Relaxed surfaces of Gd3ScO6 (Cmc21)

Miller indices refer to the conventional cell with roughly a = 9.0 Å, b = 11.0 Å, c = 5.6 Å. A slab's termination, or an adsorbate's site, needn't be the most stable one. Unless it was free, the lattice is the bulk crystal's, which may come from another functional.

A (110) slab (12 Gd, 24 O and 4 Sc atoms), relaxed in r2SCAN+rVV10:
40
Lattice="5.5821 0 0 0 7.1345 0 0 0 29.1341" pbc="T T F"
O 1.432 2.76 7.997
O 1.352 6.093 8.219
Gd 2.36 0.831 8.327
Sc 2.285 4.43 8.645
O 4.19 4.534 9.136
O 4.05 0.825 9.696
Gd 5.374 2.712 9.789
O 1.259 0.974 10.171
Gd 5.538 6.192 10.268
O 1.34 4.268 10.407
Gd 2.803 0.874 11.836
O 4.242 2.956 11.758
O 4.053 6.104 12.037
Gd 2.509 4.452 12.341
O 1.258 6.325 12.323
O 1.524 2.39 12.988
Sc 5.202 2.873 13.472
O 4.201 1.221 13.919
Gd 5.28 6.34 13.943
O 3.776 4.173 14.4
O 0.985 4.389 14.733
O 1.411 0.205 15.213
Gd 2.489 2.22 15.191
Sc 2.411 5.688 15.662
O 4.316 6.171 16.146
O 4.051 2.236 16.809
Gd 5.302 4.109 16.794
O 1.263 2.458 17.096
Gd 0.013 0.553 17.299
O 1.451 5.606 17.376
O 4.13 4.294 18.727
Gd 2.747 2.37 18.866
O 4.05 0.453 18.963
Gd 2.583 5.849 19.345
O 1.259 0.602 19.437
O 1.399 4.027 19.996
Sc 5.076 4.132 20.489
Gd 5.151 0.597 20.807
O 4.143 2.468 20.915
O 4.223 5.801 21.137

A (221) slab (24 Gd, 48 O and 8 Sc atoms), relaxed in r2SCAN+rVV10 with the first 34 atoms held:
80
Lattice="7.1345 0 0 1.4255 13.1722 0 0 0 27.2579" pbc="T T F"
Gd 4.456 0.447 11.722
O 7.306 5.787 11.711
O 2.218 8.859 11.734
Sc 5.654 6.859 11.845
Gd 6.378 3.645 11.873
O 4.419 5.112 11.941
Gd 7.674 10.423 12.13
Sc 2.906 3.302 12.267
Gd 2.182 6.655 12.325
Gd 0.886 0.384 12.385
O 6.188 8.699 12.483
Gd 4.104 9.854 12.476
O 6.1 1.605 12.8
O 5.538 11.667 12.839
O 2.461 11.329 13.048
O 3.022 1.565 13.195
O 2.372 4.679 13.643
O 4.141 7.357 13.615
O 6.342 4.076 14.113
O 1.254 7.444 14.323
O 0.793 0.417 14.697
Gd 4.456 5.178 14.685
O 7.306 10.518 14.673
Gd 6.378 8.376 14.836
Sc 5.654 11.59 14.808
O 4.419 9.843 14.904
Gd 6.249 1.981 15.093
Sc 2.906 8.033 15.229
Gd 0.886 5.115 15.348
Gd 2.182 11.386 15.288
O 4.763 0.258 15.445
Gd 2.679 1.413 15.439
O 4.113 3.226 15.801
O 6.1 6.336 15.762
O 5.925 11.122 8.136
O 7.841 7.727 8.304
O 2.586 11.08 8.367
O 3.993 0.974 8.499
O 7.107 1.153 8.731
O 2.266 4.144 8.785
Gd 7.835 12.081 8.843
Sc 5.464 2.18 8.896
Gd 6.103 8.999 8.878
O 6.067 4.118 9.1
Sc 4.276 11.725 9.107
Gd 7.748 5.746 9.237
Gd 2.048 1.947 9.271
Gd 2.348 8.894 9.486
Gd 4.079 5.09 9.64
O 5.477 6.954 9.854
O 7.652 10.008 9.925
O 2.521 6.628 10.095
O 4.378 9.944 10.134
O 3.853 13.156 10.566
O 4.31 2.681 10.695
O 7.718 12.534 11.029
O 1.263 2.735 11.29
O 1.018 2.887 15.963
O 2.958 6.262 16.105
O 4.048 12.186 16.478
O 2.352 9.344 16.586
O 6.393 8.824 16.986
O 8.398 12.064 17.149
O 5.873 2.26 17.467
Sc 4.208 3.223 17.744
O 0.827 5.037 17.763
Gd 4.498 9.934 17.765
O 2.811 1.697 17.937
Gd 5.357 0 17.968
Gd 6.188 6.762 18.053
Gd 0.743 2.791 18.167
Sc 2.893 12.682 18.245
Gd 8.04 9.849 18.3
Gd 2.656 6.48 18.359
O 4.392 4.988 18.535
O 4.308 7.885 18.554
O 6.183 11.181 18.631
O 0.155 0.754 19.036
O 0.878 7.703 18.972
O 2.889 10.912 19.009

A (310) slab (24 Gd, 48 O and 8 Sc atoms), relaxed in r2SCAN+rVV10:
80
Lattice="5.5821 0 0 0 17.181 0 0 0 27.024" pbc="T T F"
O 1.749 0.889 7.661
Sc 2.438 16.313 8.145
O 1.619 14.416 8.173
O 0.29 7.287 8.326
O 3.751 5.202 8.421
O 4.372 16.362 8.463
Gd 2.42 7.069 8.744
O 3.112 9.245 8.816
Gd 0.058 0.99 8.989
Gd 2.379 12.631 9.167
Gd 5.226 9.116 9.361
Gd 2.805 3.555 9.584
Sc 5.152 5.867 9.689
Gd 5.461 14.897 9.786
O 1.131 10.894 9.859
O 1.39 16.598 9.904
O 1.474 5.269 10.03
O 4.096 13.168 10.394
O 4.049 1.831 10.457
O 1.249 2.15 10.566
O 4.043 7.334 10.565
O 1.305 7.952 10.835
Sc 2.452 9.6 10.843
O 1.35 13.517 10.829
O 4.151 4.554 11.08
O 4.368 10 11.342
Gd 2.543 0.493 11.531
O 4.288 16.031 11.461
Gd 0.084 11.868 11.807
Gd 2.59 6.101 12.01
Gd 5.331 2.927 12.063
Gd 2.889 14.152 12.376
O 1.497 10.156 12.596
Gd 5.418 8.413 12.725
O 1.493 4.231 12.88
O 1.596 15.98 12.916
Sc 5.263 16.63 13.066
O 4.138 12.542 13.348
O 3.858 1.005 13.506
O 1.067 1.377 13.544
O 4.149 6.705 13.515
O 1.358 12.858 13.532
O 1.346 7.021 13.699
Sc 2.471 2.933 13.983
O 4.386 3.583 14.133
O 4.284 15.332 14.168
Gd 2.627 11.15 14.323
O 4.288 9.408 14.451
Gd 0.098 5.411 14.672
Gd 5.381 13.462 15.038
Gd 2.54 16.637 14.986
Gd 2.874 7.695 15.24
Gd 5.333 1.889 15.518
O 1.496 3.532 15.587
O 1.577 9.563 15.704
O 1.36 15.009 15.968
O 4.14 6.046 16.219
Sc 5.243 9.963 16.204
O 4.095 11.611 16.213
O 4.04 0.232 16.484
O 1.252 12.229 16.483
O 1.257 0.551 16.592
O 1.304 6.396 16.654
O 4.265 14.293 17.018
O 4.18 2.965 17.145
O 3.922 8.669 17.188
Gd 2.669 4.667 17.262
Sc 2.361 13.695 17.359
Gd 0.014 16.007 17.463
Gd 2.435 10.447 17.686
Gd 5.169 6.933 17.88
Gd 2.848 1.393 18.06
O 0.321 10.317 18.231
Gd 5.211 12.493 18.303
O 1.579 3.202 18.584
O 0.96 14.36 18.627
O 3.081 12.275 18.722
Sc 5.227 3.252 18.905
O 4.408 5.148 18.875
O 4.537 1.496 19.39
